Relaxed crystal structures

SrAl2O4 (C2), relaxed in r2SCAN+rVV10:
{"group": "C2", "cell": {"a": 8.942, "b": 5.048, "c": 8.464, "beta": 93.49}, "sites": [["Sr", "4c", 0.0132, 0, 0.241], ["Al", "4c", 0.1661, 0.4754, 0.5526], ["Al", "4c", 0.1672, 0.5332, 0.9436], ["O", "2a", 0, 0.6731, 0], ["O", "2b", 0, 0.2986, 0.5], ["O", "4c", 0.1672, 0.6131, 0.7427], ["O", "4c", 0.1726, 0.1892, 0.9702], ["O", "4c", 0.1871, 0.7441, 0.4267]]}
